Relaxed structures: Fm-3m Li2Se(110) on P21/m TiS3(001)

2 cells of Li2Se(110) on 3 of TiS3(001), with [001] along [1-10]; the film is strained by +2.6% and −1.0% in the plane and −0.2% along its normal. The learned potential PET-MAD placed the film on the substrate, for up to three pairs of terminations. DFT then relaxed up to 6 Å on each side of the interface, with the rest of the substrate held and the rest of the film rigid, and the same atoms of each slab alone.

The interface (36 Li, 54 S, 18 Se and 18 Ti atoms), relaxed in r2SCAN+rVV10:
126
Lattice="3.4028 4.9879 0 -6.8057 4.9879 0 0 0 56" pbc="T T F"
S -2.558 1.92 6.639
S 0.845 1.92 6.639
S -5.95 4.876 6.635
S -2.547 4.876 6.635
S 0.856 4.876 6.635
S -2.558 6.908 6.639
Ti -0.851 0.904 8.136
Ti -4.253 5.892 8.136
Ti -0.85 5.892 8.136
S -4.253 3.399 9.036
S -0.85 3.399 9.036
S -4.253 8.387 9.036
S -5.954 5.888 9.899
S -2.551 5.888 9.899
S 0.852 5.888 9.899
Ti -2.552 3.394 10.795
Ti 0.851 3.394 10.795
Ti -2.552 8.382 10.795
S -0.851 2.369 12.284
S -4.253 4.398 12.311
S -0.851 4.398 12.311
S 2.552 4.398 12.311
S -4.253 7.357 12.284
S -0.851 7.357 12.284
S -5.955 6.018 15.345
S -2.552 6.018 15.345
S 0.851 6.018 15.345
S -2.552 3.06 15.373
S 0.851 3.06 15.373
S -2.552 8.047 15.373
Ti -0.851 2.034 16.862
Ti -4.253 7.022 16.862
Ti -0.851 7.022 16.862
S -4.253 4.532 17.759
S -0.851 4.532 17.759
S 2.552 4.532 17.759
S -2.552 2.034 18.635
S 0.851 2.034 18.635
S -2.552 7.022 18.635
Ti -5.955 4.531 19.532
Ti -2.552 4.531 19.532
Ti 0.851 4.531 19.532
S -4.253 3.506 21.021
S -0.851 3.506 21.021
S -4.253 5.535 21.048
S -0.851 5.535 21.048
S 2.552 5.535 21.048
S -4.253 8.494 21.021
S -2.552 2.167 24.082
S 0.851 2.167 24.082
S -2.552 4.196 24.11
S 0.851 4.196 24.11
S -2.552 7.155 24.082
S -2.552 9.184 24.11
Ti -4.253 3.171 25.598
Ti -0.851 3.171 25.598
Ti -4.253 8.159 25.598
S -0.852 0.671 26.487
S -4.253 5.668 26.488
S -0.85 5.674 26.489
S -2.554 3.17 27.366
S 0.853 3.173 27.366
S -2.553 8.159 27.369
Ti -5.959 5.682 28.253
Ti -2.55 5.652 28.256
Ti 0.851 5.665 28.258
S -0.866 1.713 29.73
S -4.289 4.646 29.733
S -0.836 4.633 29.742
S -4.219 6.681 29.748
S 2.556 4.663 29.798
S -0.852 6.672 29.796
Se 0.798 1.926 32.787
Li -1.697 2.068 32.767
Li -0.109 4.282 32.75
Se -2.605 4.42 32.787
Li -5.1 4.551 32.77
Li -3.513 6.786 32.759
Se 0.796 5.667 34.727
Se -2.606 8.161 34.733
Li -0.047 0.68 34.797
Li -3.45 3.173 34.798
Li 1.639 3.174 34.796
Li -1.762 5.667 34.795
Li -1.766 1.937 36.873
Se 0.796 1.927 36.903
Li -5.169 4.432 36.874
Se -2.606 4.42 36.903
Li -0.044 4.41 36.872
Li -3.447 6.903 36.873
Li -0.05 0.677 38.983
Li -3.453 3.171 38.983
Li 1.642 3.176 38.983
Li -1.761 5.67 38.983
Se 0.796 5.668 38.983
Se -2.607 8.162 38.983
Li -1.761 1.929 41.084
Se 0.796 1.927 41.084
Li -5.163 4.423 41.084
Se -2.607 4.421 41.084
Li -0.05 4.418 41.084
Li -3.453 6.912 41.084
Li -0.05 0.677 43.185
Li -3.453 3.171 43.185
Li 1.642 3.176 43.185
Li -1.761 5.67 43.185
Se 0.796 5.668 43.185
Se -2.607 8.162 43.185
Li -1.764 1.935 45.272
Se 0.795 1.926 45.255
Li -5.167 4.429 45.272
Se -2.607 4.42 45.255
Li -0.046 4.412 45.272
Li -3.449 6.906 45.272
Li -0.042 0.691 47.358
Li -3.444 3.185 47.358
Li 1.629 3.157 47.36
Li -1.774 5.651 47.36
Se 0.795 5.665 47.405
Se -2.608 8.159 47.405
Li -1.687 2.085 49.327
Li -0.135 4.252 49.32
Li -5.09 4.579 49.327
Li -3.538 6.746 49.32
Se 0.793 1.923 49.426
Se -2.609 4.417 49.426

The strained slab of Fm-3m Li2Se(110) alone (36 Li and 18 Se atoms), relaxed in r2SCAN+rVV10:
54
Lattice="3.4028 4.9879 0 -6.8057 4.9879 0 0 0 30.24" pbc="T T F"
Se 0.799 1.925 6.779
Se -2.602 4.42 6.785
Li -1.683 2.09 6.882
Li -0.123 4.253 6.884
Li -5.086 4.582 6.881
Li -3.53 6.748 6.883
Li -0.038 0.693 8.846
Li -3.443 3.187 8.848
Li 1.635 3.161 8.844
Li -1.772 5.656 8.842
Se 0.798 5.669 8.8
Se -2.605 8.164 8.799
Li -1.762 1.941 10.932
Se 0.798 1.93 10.949
Li -5.168 4.436 10.934
Li -0.042 4.414 10.931
Li -3.445 6.908 10.935
Se -2.606 4.424 10.95
Li -0.049 0.681 13.018
Li -3.451 3.175 13.018
Li 1.644 3.18 13.018
Li -1.759 5.674 13.018
Se 0.798 5.671 13.018
Se -2.605 8.165 13.018
Li -1.759 1.933 15.119
Se 0.798 1.931 15.119
Li -5.162 4.427 15.119
Se -2.605 4.425 15.119
Li -0.049 4.422 15.119
Li -3.451 6.916 15.119
Li -0.049 0.681 17.22
Li -3.451 3.175 17.22
Li 1.644 3.18 17.22
Li -1.759 5.674 17.22
Se 0.798 5.671 17.22
Se -2.605 8.165 17.22
Li -1.763 1.939 19.308
Se 0.797 1.929 19.29
Li -5.165 4.433 19.308
Se -2.606 4.423 19.29
Li -0.045 4.416 19.307
Li -3.447 6.91 19.307
Li -0.04 0.695 21.393
Li -3.443 3.189 21.393
Li 1.63 3.161 21.395
Li -1.773 5.655 21.395
Se 0.796 5.669 21.44
Se -2.607 8.163 21.44
Li -1.686 2.089 23.362
Li -0.134 4.256 23.356
Li -5.088 4.583 23.362
Li -3.536 6.75 23.356
Se 0.795 1.927 23.461
Se -2.608 4.421 23.461
